Relaxed structures from a DFT study of an O dangling bond (backed by one Hf) near the interface of amorphous HfO2 on monolayer MoS2

They can include metastable forms and reference structures, such as a clean host or a free molecule. Learned potentials proposed many of the starting structures, and made any amorphous part.

A periodic cell (H7Hf46Mo16O96S32, charge -1), relaxed in r2SCAN+rVV10:
197
Lattice="12.6898 0 0 0 10.9897 0 0 0 19.6023" pbc="T T T"
S 1.369 1.382 1.545
S 7.69 1.384 1.522
S 10.889 1.391 1.546
S 6.103 4.123 1.529
S 9.303 4.114 1.53
S 12.482 4.117 1.536
S 1.375 6.872 1.531
S 7.693 6.878 1.515
S 10.888 6.86 1.496
S 2.962 9.638 1.541
S 12.491 9.63 1.5
S 9.296 9.652 1.529
S 4.52 1.386 1.552
S 2.943 4.124 1.573
S 4.506 6.894 1.566
S 6.108 9.635 1.559
Mo 10.899 8.7 3.042
Mo 2.942 0.468 3.115
Mo 6.114 0.473 3.105
Mo 9.284 0.48 3.085
Mo 12.468 0.454 3.088
Mo 1.36 3.206 3.121
Mo 4.537 3.213 3.115
Mo 7.701 3.218 3.076
Mo 10.889 3.221 3.103
Mo 2.946 5.961 3.118
Mo 6.115 5.961 3.079
Mo 9.289 5.962 3.061
Mo 12.473 5.959 3.078
Mo 1.371 8.704 3.08
Mo 4.534 8.717 3.117
Mo 7.699 8.707 3.079
S 6.132 4.143 4.646
S 9.286 4.144 4.637
S 7.706 6.875 4.633
S 10.867 6.878 4.603
S 9.309 9.599 4.586
S 12.471 9.595 4.613
S 1.334 1.359 4.655
S 4.533 1.383 4.676
S 7.7 1.397 4.651
S 10.866 1.377 4.655
S 2.959 4.128 4.684
S 12.464 4.15 4.66
S 1.358 6.879 4.656
S 4.549 6.875 4.66
S 2.938 9.619 4.668
S 6.132 9.626 4.668
H 9.142 10.146 6.664
H 11.266 7.332 7.046
O 2.538 1.848 7.096
H 9.132 3.351 7.142
O 11.968 10.637 7.282
O 12.211 2.558 7.359
O 3.416 6.764 7.391
O 12.169 7.441 7.37
O 9.228 10.809 7.359
Hf 10.847 1.204 7.604
O 5.316 3.545 7.564
O 1.655 4.798 7.593
O 4.309 9.682 7.819
O 9.073 2.777 7.925
O 1.9 9.693 7.998
Hf 1.29 2.877 8.222
Hf 4.007 4.978 8.151
O 5.802 6.017 8.165
Hf 3.113 0.397 8.293
O 5.157 0.953 8.303
O 11.08 4.949 8.395
O 7.525 8.902 8.439
Hf 12.647 9.224 8.432
Hf 6.55 2.5 8.616
Hf 0.177 5.776 8.565
Hf 3.235 8.148 8.694
Hf 5.947 10.108 8.911
O 1.271 7.484 9.126
O 7.504 0.602 9.242
O 1.173 1.173 9.299
Hf 7.033 6.947 9.258
O 3.162 3.325 9.4
O 9.019 6.372 9.353
O 10.676 8.793 9.358
Hf 9.071 10.038 9.377
O 10.524 0.664 9.473
O 7.453 4.321 9.534
Hf 9.588 4.363 9.588
O 5.25 8.153 9.711
O 0.785 4.219 10.011
O 3.598 5.754 10.021
O 3.179 0.079 10.306
O 12.144 6.506 10.429
O 0.418 9.688 10.369
O 5.926 2.51 10.508
O 11.159 3.186 10.568
O 8.43 8.546 10.83
O 5.807 10.58 10.847
Hf 10.15 7.319 10.871
O 3.016 8.246 10.907
O 8.582 2.639 11.005
O 6.514 6.233 11.125
Hf 1.175 0.498 11.169
Hf 2.72 4.06 11.195
Hf 0.843 7.88 11.213
Hf 10.327 1.563 11.314
O 8.887 10.921 11.305
Hf 7.118 1.066 11.416
O 10.202 5.315 11.362
Hf 4.577 6.859 11.409
Hf 6.787 4.157 11.507
Hf 12.161 4.691 11.622
Hf 4.024 10.097 11.839
O 1.456 5.611 11.939
O 1.782 2.324 12.025
O 4.781 4.494 12.122
O 11.568 8.238 12.091
O 12.061 0.768 12.217
O 5.279 8.561 12.495
O 2.066 10.27 12.515
Hf 8.242 9.311 12.739
O 6.787 2.469 13.008
O 8.138 4.69 13.014
O 9.232 7.397 12.972
O 4.485 0.52 13.102
O 1.412 7.932 13.093
O 7.16 10.926 13.201
O 9.798 1.704 13.295
O 12.304 3.607 13.344
O 3.713 6.626 13.279
O 9.937 9.842 13.516
O 2.72 4.085 13.587
O 12.153 6.169 13.66
Hf 1.74 6.102 14.004
Hf 11.022 7.963 14.023
Hf 11.174 0.369 14.136
Hf 1.319 2.625 14.094
Hf 8.507 3.034 14.247
O 5.987 6 14.203
Hf 5.856 0.892 14.426
Hf 4.565 4.531 14.368
Hf 8.032 6.298 14.375
Hf 5.057 7.838 14.372
O 7.205 8.348 14.421
Hf 1.586 9.487 14.399
O 12.228 9.596 14.561
O 1.69 0.571 14.664
O 3.532 9.112 14.871
O 4.766 2.565 15.062
O 9.977 6.209 15.129
Hf 11.537 4.804 15.176
O 12.432 1.793 15.329
O 0.901 4.578 15.308
O 10.161 3.296 15.443
O 1.363 7.548 15.421
O 7.506 1.816 15.511
O 7.811 4.546 15.498
O 3.349 5.733 15.531
O 5.705 10.277 15.64
O 10.169 0.56 15.809
O 9.886 8.748 15.887
O 2.264 2.636 16.073
O 11.968 6.558 16.442
O 5.236 7.806 16.407
O 7.836 6.944 16.479
O 5.282 4.518 16.6
Hf 7.091 8.916 16.602
Hf 1.28 0.756 16.703
O 1.624 9.708 16.67
Hf 3.88 9.535 16.866
Hf 11.217 2.112 17.021
Hf 4.234 2.522 17.042
Hf 10.146 7.141 17.1
O 11.818 4.102 17.157
O 8.068 10.563 17.177
O 3.343 0.567 17.264
Hf 1.219 4.016 17.27
Hf 7.184 5.086 17.311
Hf 0.807 7.75 17.266
O 12.064 0.157 17.403
Hf 10.249 10.213 17.354
Hf 7.742 1.591 17.471
Hf 3.791 6.001 17.457
O 3.048 7.935 17.823
O 5.791 1.598 17.863
O 1.606 5.942 17.878
O 11.575 8.502 17.936
O 0.553 2.246 17.998
O 7.815 3.462 18.148
O 3.238 4.011 18.057
O 5.642 9.502 18.145
O 9.739 1.314 18.187
O 9.164 5.681 18.227
O 8.912 8.528 18.254
O 5.668 6.097 18.53
H 5.833 10.391 18.484
H 9.544 4.886 18.618
H 5.834 6.917 19.01
H 8.779 8.341 19.188

A periodic cell (H7Hf46Mo16O96S32, charge -1), relaxed in r2SCAN+rVV10:
197
Lattice="12.6898 0 0 0 10.9897 0 0 0 19.6023" pbc="T T T"
S 1.336 1.367 1.542
S 4.488 1.372 1.545
S 7.662 1.371 1.518
S 10.859 1.38 1.546
S 6.071 4.111 1.52
S 9.272 4.106 1.525
S 12.449 4.106 1.529
S 1.341 6.861 1.52
S 7.663 6.867 1.512
S 10.855 6.852 1.493
S 2.929 9.626 1.532
S 9.264 9.642 1.53
S 12.457 9.621 1.498
S 2.908 4.109 1.56
S 4.476 6.878 1.552
S 6.079 9.624 1.552
Mo 10.868 8.689 3.042
Mo 12.439 0.443 3.089
Mo 2.911 0.455 3.11
Mo 6.083 0.461 3.099
Mo 9.254 0.47 3.084
Mo 1.329 3.193 3.113
Mo 4.501 3.201 3.104
Mo 7.669 3.206 3.07
Mo 10.858 3.213 3.098
Mo 2.912 5.945 3.103
Mo 6.082 5.948 3.072
Mo 12.44 5.949 3.072
Mo 9.259 5.952 3.06
Mo 1.34 8.692 3.071
Mo 4.501 8.703 3.104
Mo 7.667 8.696 3.076
S 7.667 1.387 4.647
S 10.837 1.372 4.649
S 6.097 4.127 4.635
S 9.254 4.133 4.632
S 1.328 6.866 4.646
S 4.51 6.86 4.648
S 7.673 6.863 4.628
S 10.84 6.866 4.604
S 9.277 9.588 4.585
S 12.443 9.583 4.61
S 1.308 1.35 4.658
S 4.5 1.372 4.668
S 2.921 4.116 4.673
S 12.436 4.14 4.653
S 2.909 9.602 4.658
S 6.097 9.614 4.66
H 9.158 10.171 6.65
O 2.523 1.992 7.124
H 9.08 3.43 7.135
H 11.268 7.334 7.113
O 11.951 10.708 7.227
O 9.213 10.843 7.34
O 12.176 2.626 7.367
O 12.181 7.49 7.385
Hf 10.822 1.254 7.575
O 3.676 6.793 7.585
O 5.411 3.831 7.668
O 1.735 4.88 7.695
O 4.342 9.835 7.793
O 9.019 2.862 7.922
O 1.924 9.841 7.946
Hf 3.145 0.553 8.302
O 5.216 1.104 8.258
Hf 1.225 2.957 8.279
Hf 3.929 4.968 8.444
O 11.15 5.049 8.405
Hf 12.675 9.306 8.373
O 7.56 8.922 8.482
Hf 6.6 2.601 8.605
Hf 0.25 5.863 8.656
Hf 3.27 8.316 8.673
Hf 5.999 10.195 8.882
O 1.3 7.635 9.072
O 7.539 0.659 9.23
O 1.153 1.233 9.3
O 10.521 0.72 9.443
O 9.129 6.494 9.358
O 10.724 8.863 9.371
Hf 9.097 10.068 9.36
O 3.165 3.274 9.508
O 5.459 5.839 9.485
Hf 9.68 4.442 9.598
O 7.583 4.548 9.59
Hf 7.182 7 9.591
O 5.319 8.285 9.682
O 0.73 4.235 10.019
O 3.176 0.151 10.302
O 3.144 5.755 10.277
O 0.404 9.787 10.309
O 6.006 2.614 10.475
O 12.281 6.583 10.519
O 11.152 3.217 10.586
O 3.071 8.319 10.822
O 8.434 8.533 10.821
O 5.795 10.685 10.813
Hf 10.264 7.396 10.907
O 8.593 2.674 10.976
Hf 1.175 0.551 11.163
Hf 4.62 6.816 11.236
Hf 0.913 8.059 11.194
Hf 10.334 1.582 11.305
O 10.263 5.396 11.349
O 8.897 10.927 11.287
Hf 7.151 1.127 11.4
Hf 2.785 4.039 11.353
Hf 6.85 4.252 11.525
O 6.77 6.439 11.5
Hf 12.189 4.691 11.69
Hf 4.047 10.12 11.81
O 1.727 2.311 12.083
O 4.852 4.511 12.085
O 1.397 5.367 12.148
O 11.636 8.346 12.12
O 12.046 0.768 12.204
O 5.24 8.562 12.448
O 2.021 10.198 12.443
Hf 8.242 9.317 12.743
O 6.792 2.507 13.004
O 8.243 4.665 13.029
O 9.305 7.425 12.969
O 4.443 0.514 13.125
O 1.482 7.872 13.063
O 3.75 6.553 13.193
O 7.153 10.938 13.162
O 9.784 1.697 13.282
O 12.237 3.565 13.403
O 9.921 9.862 13.535
O 2.837 3.969 13.642
O 12.123 6.174 13.669
Hf 1.806 6.082 14.024
Hf 11.05 7.966 14.048
Hf 11.171 0.371 14.127
Hf 1.317 2.607 14.126
O 6.023 5.968 14.244
Hf 8.528 3.017 14.274
Hf 8.058 6.293 14.334
Hf 5.04 7.777 14.286
Hf 5.858 0.882 14.414
Hf 4.638 4.493 14.414
O 7.208 8.346 14.377
Hf 1.598 9.467 14.373
O 12.249 9.614 14.55
O 1.712 0.549 14.649
O 3.541 9.078 14.836
O 4.804 2.528 15.115
O 9.977 6.187 15.144
Hf 11.546 4.787 15.173
O 0.929 4.553 15.297
O 12.452 1.754 15.356
O 1.333 7.546 15.399
O 7.508 1.791 15.517
O 10.171 3.269 15.474
O 7.819 4.543 15.49
O 3.401 5.752 15.509
O 5.705 10.303 15.646
O 10.186 0.549 15.816
O 9.942 8.729 15.877
O 2.273 2.6 16.094
O 5.244 7.809 16.344
O 11.981 6.525 16.456
O 7.854 6.949 16.46
O 5.292 4.504 16.607
Hf 7.08 8.901 16.559
Hf 1.285 0.724 16.703
O 1.643 9.683 16.65
Hf 3.895 9.505 16.831
Hf 11.227 2.088 17.037
Hf 4.244 2.47 17.074
Hf 10.16 7.119 17.099
O 11.842 4.076 17.158
O 8.077 10.533 17.157
O 3.354 0.534 17.273
Hf 1.233 3.985 17.275
Hf 7.2 5.086 17.295
Hf 0.817 7.729 17.261
O 12.075 0.132 17.423
Hf 10.263 10.191 17.352
Hf 7.748 1.563 17.476
Hf 3.807 5.981 17.453
O 3.068 7.911 17.805
O 5.806 1.573 17.912
O 1.628 5.918 17.862
O 11.606 8.477 17.938
O 0.57 2.217 18.014
O 7.825 3.45 18.12
O 3.256 3.991 18.059
O 5.653 9.447 18.13
O 9.741 1.285 18.198
O 9.165 5.671 18.232
O 8.956 8.517 18.256
O 5.683 6.125 18.51
H 5.848 10.326 18.491
H 9.534 4.863 18.608
H 5.845 6.976 18.935
H 8.834 8.328 19.191

A periodic cell (H7Hf46Mo16O96S32, charge -1), relaxed in r2SCAN+rVV10:
197
Lattice="12.6898 0 0 0 10.9897 0 0 0 19.6023" pbc="T T T"
S 7.679 1.386 1.534
S 9.291 4.117 1.54
S 12.477 4.118 1.544
S 1.374 6.871 1.541
S 7.68 6.875 1.527
S 10.88 6.861 1.504
S 9.286 9.649 1.537
S 12.485 9.633 1.508
S 1.365 1.383 1.559
S 4.514 1.389 1.569
S 10.882 1.391 1.554
S 2.942 4.126 1.588
S 6.096 4.13 1.552
S 4.509 6.891 1.585
S 2.959 9.638 1.554
S 6.1 9.635 1.574
Mo 10.893 8.701 3.05
Mo 2.936 0.469 3.13
Mo 6.108 0.472 3.119
Mo 9.275 0.479 3.09
Mo 12.462 0.455 3.098
Mo 1.354 3.207 3.133
Mo 4.532 3.215 3.134
Mo 7.694 3.219 3.092
Mo 10.881 3.224 3.108
Mo 2.943 5.963 3.131
Mo 6.114 5.965 3.11
Mo 9.278 5.966 3.071
Mo 12.466 5.96 3.085
Mo 1.365 8.705 3.087
Mo 4.528 8.714 3.132
Mo 7.694 8.701 3.09
S 9.281 4.148 4.648
S 10.859 6.878 4.61
S 9.304 9.598 4.596
S 12.464 9.597 4.621
S 1.327 1.362 4.671
S 4.526 1.381 4.691
S 7.696 1.395 4.662
S 10.853 1.378 4.653
S 2.95 4.131 4.698
S 6.129 4.143 4.675
S 12.455 4.152 4.666
S 1.349 6.881 4.665
S 4.544 6.876 4.686
S 7.705 6.878 4.658
S 2.929 9.616 4.678
S 6.13 9.623 4.682
H 9.019 10.14 6.691
H 11.215 7.428 7.033
H 9.048 3.412 7.136
O 2.469 1.998 7.189
O 12.082 2.584 7.313
O 11.894 10.672 7.258
O 12.118 7.515 7.362
O 9.154 10.83 7.35
O 6.644 6.309 7.461
Hf 10.734 1.216 7.568
O 1.603 4.767 7.594
O 3.576 6.658 7.57
O 5.234 3.749 7.755
O 4.291 9.79 7.788
O 8.986 2.812 7.9
O 1.885 9.787 7.962
Hf 3.627 4.77 8.233
Hf 3.102 0.511 8.307
O 5.157 1.055 8.256
Hf 1.062 2.859 8.321
O 11.025 4.99 8.318
Hf 12.634 9.293 8.403
O 7.566 9.009 8.452
Hf 6.563 2.604 8.624
Hf 0.105 5.82 8.552
Hf 3.233 8.231 8.619
Hf 5.964 10.19 8.84
Hf 7.134 6.986 9.058
O 1.275 7.52 9.054
O 7.486 0.674 9.251
O 1.013 1.127 9.296
O 9.097 6.426 9.386
O 10.693 8.853 9.38
Hf 9.08 10.075 9.406
O 10.476 0.72 9.457
O 2.97 3.213 9.543
O 7.47 4.363 9.522
O 5.263 8.093 9.54
Hf 9.59 4.42 9.574
O 0.594 4.263 9.898
O 3.678 5.575 10.127
O 3.143 0.186 10.316
O 12.171 6.545 10.424
O 0.42 9.707 10.357
O 5.929 2.54 10.501
O 11.112 3.202 10.559
O 3.036 8.307 10.759
O 5.768 10.571 10.778
Hf 10.172 7.355 10.896
O 8.476 8.588 10.86
O 8.545 2.666 11.033
O 6.453 6.172 11.043
Hf 1.143 0.525 11.18
Hf 0.86 7.931 11.165
Hf 10.291 1.591 11.323
Hf 4.63 6.979 11.264
O 8.867 10.963 11.321
Hf 7.084 1.071 11.406
Hf 2.905 4.013 11.396
O 10.232 5.343 11.365
Hf 6.827 4.167 11.521
Hf 12.176 4.684 11.611
Hf 4.012 10.18 11.841
O 1.485 5.462 11.946
O 1.771 2.314 12.074
O 11.617 8.256 12.111
O 12.035 0.775 12.208
O 4.846 4.23 12.259
O 5.227 8.598 12.478
O 2.051 10.254 12.487
Hf 8.256 9.312 12.753
O 6.834 2.436 13.039
O 8.175 4.688 13.025
O 9.258 7.4 12.987
O 1.496 7.897 13.028
O 4.504 0.607 13.06
O 3.75 6.546 13.114
O 7.114 10.885 13.171
O 9.807 1.708 13.313
O 12.295 3.596 13.356
O 9.95 9.844 13.519
O 2.753 4.044 13.661
O 12.188 6.166 13.651
Hf 1.778 6.083 13.971
Hf 11.047 7.947 14.033
Hf 11.177 0.364 14.135
Hf 1.309 2.608 14.12
O 6.016 5.955 14.178
Hf 8.521 3.029 14.267
Hf 5.009 7.742 14.318
Hf 5.884 0.898 14.43
Hf 4.624 4.472 14.397
Hf 8.048 6.296 14.38
O 7.174 8.326 14.39
Hf 1.595 9.464 14.373
O 12.246 9.589 14.55
O 1.694 0.551 14.658
O 3.551 9.105 14.829
O 4.777 2.521 15.113
O 9.993 6.185 15.127
Hf 11.56 4.792 15.165
O 12.437 1.776 15.342
O 0.93 4.577 15.315
O 1.362 7.541 15.373
O 7.515 1.803 15.532
O 10.176 3.286 15.461
O 7.814 4.541 15.508
O 3.44 5.846 15.452
O 5.702 10.321 15.67
O 10.176 0.547 15.81
O 9.904 8.729 15.876
O 2.259 2.608 16.093
O 11.984 6.556 16.415
O 5.242 7.808 16.351
O 7.846 6.942 16.471
O 5.286 4.515 16.591
Hf 7.08 8.906 16.567
O 1.639 9.689 16.637
Hf 1.276 0.734 16.705
Hf 3.897 9.528 16.833
Hf 11.216 2.103 17.029
Hf 4.231 2.482 17.077
Hf 10.164 7.127 17.096
O 11.829 4.098 17.156
Hf 0.821 7.743 17.234
O 8.069 10.539 17.171
O 3.34 0.545 17.282
Hf 1.221 3.998 17.279
Hf 7.193 5.082 17.317
O 12.069 0.138 17.403
Hf 3.805 6.005 17.424
Hf 10.254 10.197 17.351
Hf 7.739 1.567 17.495
O 1.627 5.938 17.837
O 3.066 7.929 17.791
O 5.793 1.591 17.911
O 11.602 8.484 17.921
O 0.546 2.227 18.006
O 3.246 4.015 18.038
O 7.82 3.451 18.142
O 5.651 9.432 18.138
O 9.74 1.294 18.191
O 9.169 5.672 18.222
O 8.954 8.517 18.255
O 5.665 6.117 18.508
H 5.852 10.294 18.534
H 9.545 4.88 18.623
H 5.825 6.943 18.981
H 8.832 8.339 19.193

A periodic cell (H7Hf46Mo16O96S32, net moment 1 μB), relaxed in r2SCAN+rVV10:
197
Lattice="12.6898 0 0 0 10.9897 0 0 0 19.6023" pbc="T T T"
S 1.36 1.359 1.54
S 4.512 1.363 1.544
S 7.684 1.362 1.514
S 10.882 1.369 1.543
S 6.095 4.102 1.521
S 9.297 4.094 1.524
S 12.474 4.096 1.531
S 10.88 6.84 1.493
S 1.366 6.851 1.526
S 7.687 6.856 1.511
S 2.953 9.616 1.534
S 9.289 9.628 1.526
S 12.483 9.609 1.497
S 2.934 4.101 1.565
S 4.498 6.872 1.56
S 6.101 9.612 1.551
Mo 10.893 8.678 3.039
Mo 2.935 0.446 3.108
Mo 12.461 0.432 3.086
Mo 6.107 0.45 3.097
Mo 9.276 0.458 3.079
Mo 1.353 3.184 3.115
Mo 4.529 3.191 3.106
Mo 7.694 3.196 3.068
Mo 10.881 3.201 3.098
Mo 2.937 5.938 3.109
Mo 6.108 5.939 3.074
Mo 9.282 5.94 3.058
Mo 12.465 5.938 3.073
Mo 1.364 8.683 3.075
Mo 4.526 8.696 3.109
Mo 7.691 8.684 3.074
S 7.691 1.375 4.643
S 10.856 1.356 4.648
S 6.125 4.118 4.637
S 9.277 4.121 4.632
S 1.351 6.857 4.649
S 7.698 6.853 4.628
S 10.861 6.856 4.6
S 9.3 9.577 4.581
S 12.465 9.574 4.61
S 1.329 1.339 4.651
S 4.526 1.36 4.666
S 2.951 4.107 4.676
S 12.458 4.129 4.654
S 4.54 6.853 4.65
S 2.932 9.597 4.661
S 6.124 9.605 4.661
H 9.089 10.129 6.649
H 11.3 7.349 7.006
O 2.513 1.904 7.136
H 9.018 3.366 7.137
O 11.963 10.649 7.282
O 9.204 10.785 7.348
O 12.156 2.57 7.362
O 12.181 7.453 7.386
O 3.507 6.75 7.459
Hf 10.811 1.188 7.56
O 5.332 3.642 7.641
O 1.696 4.794 7.64
O 4.312 9.721 7.83
O 8.965 2.813 7.936
O 1.912 9.726 8.004
Hf 3.844 4.884 8.198
O 5.76 5.986 8.182
Hf 3.122 0.442 8.302
O 5.187 0.998 8.263
Hf 1.208 2.861 8.264
O 11.09 4.953 8.402
O 7.541 8.879 8.45
Hf 12.661 9.244 8.432
Hf 6.588 2.509 8.62
Hf 0.176 5.793 8.586
Hf 3.245 8.186 8.703
Hf 5.973 10.124 8.877
O 1.292 7.495 9.118
O 7.506 0.606 9.228
O 1.131 1.157 9.304
O 9.075 6.417 9.346
O 10.492 0.687 9.44
O 3.119 3.278 9.448
Hf 7.119 6.946 9.356
O 10.694 8.82 9.384
Hf 9.08 10.033 9.37
O 7.431 4.478 9.537
Hf 9.597 4.384 9.594
O 5.285 8.094 9.65
O 0.766 4.229 10.019
O 3.597 5.709 10.063
O 3.179 0.118 10.309
O 12.16 6.524 10.433
O 0.435 9.691 10.37
O 5.95 2.536 10.489
O 11.148 3.205 10.57
O 8.409 8.521 10.823
O 5.803 10.574 10.807
O 8.564 2.666 10.925
Hf 10.185 7.346 10.904
O 3.047 8.263 10.878
Hf 1.166 0.507 11.182
O 6.537 6.277 11.188
Hf 0.859 7.895 11.218
Hf 10.318 1.572 11.29
Hf 2.731 4.058 11.259
O 8.877 10.92 11.29
Hf 7.111 1.065 11.406
O 10.208 5.338 11.362
Hf 4.577 6.869 11.416
Hf 6.791 4.174 11.532
Hf 12.163 4.699 11.641
Hf 4.026 10.134 11.846
O 1.771 2.325 12.043
O 1.46 5.604 11.953
O 4.801 4.492 12.137
O 11.596 8.258 12.103
O 12.041 0.772 12.19
O 5.271 8.582 12.48
O 2.072 10.275 12.512
Hf 8.239 9.314 12.741
O 6.812 2.476 12.987
O 8.152 4.698 13.012
O 9.253 7.41 12.973
O 4.512 0.575 13.066
O 1.44 7.938 13.088
O 7.153 10.927 13.184
O 9.781 1.72 13.262
O 12.303 3.609 13.349
O 3.722 6.634 13.275
O 9.935 9.853 13.507
O 2.736 4.086 13.591
O 12.156 6.178 13.657
Hf 1.746 6.113 14.015
Hf 11.029 7.976 14.045
Hf 11.163 0.387 14.124
Hf 1.324 2.63 14.112
O 5.991 6.016 14.208
Hf 8.515 3.045 14.256
Hf 5.867 0.904 14.43
Hf 4.577 4.546 14.402
Hf 8.039 6.309 14.379
Hf 5.066 7.859 14.369
O 7.211 8.357 14.411
Hf 1.587 9.497 14.403
O 12.231 9.623 14.545
O 1.704 0.581 14.664
O 3.535 9.125 14.863
O 4.774 2.568 15.069
O 9.98 6.212 15.131
Hf 11.541 4.811 15.178
O 12.435 1.794 15.325
O 0.906 4.584 15.309
O 10.167 3.298 15.436
O 1.35 7.564 15.416
O 7.507 1.822 15.505
O 7.807 4.557 15.494
O 3.344 5.75 15.534
O 5.705 10.28 15.62
O 10.168 0.571 15.797
O 9.912 8.749 15.874
O 2.266 2.643 16.079
O 11.97 6.567 16.439
O 5.234 7.818 16.403
O 7.841 6.956 16.473
O 5.279 4.532 16.588
Hf 7.086 8.925 16.61
Hf 1.28 0.762 16.706
O 1.624 9.714 16.665
Hf 3.876 9.541 16.866
Hf 11.22 2.117 17.021
Hf 4.234 2.521 17.05
Hf 10.149 7.146 17.105
O 11.819 4.109 17.154
O 8.071 10.571 17.152
O 3.343 0.572 17.266
Hf 1.22 4.023 17.277
Hf 7.187 5.097 17.312
Hf 0.805 7.758 17.272
Hf 10.252 10.221 17.345
O 12.063 0.161 17.396
Hf 7.745 1.597 17.471
Hf 3.789 6.01 17.465
O 3.046 7.943 17.821
O 5.794 1.595 17.86
O 1.605 5.95 17.878
O 11.576 8.506 17.939
O 0.551 2.25 17.997
O 7.815 3.468 18.138
O 3.241 4.019 18.056
O 5.639 9.528 18.136
O 9.74 1.315 18.18
O 9.16 5.686 18.223
O 8.909 8.542 18.239
O 5.671 6.098 18.523
H 5.82 10.423 18.468
H 9.538 4.896 18.627
H 5.841 6.889 19.048
H 8.785 8.388 19.181
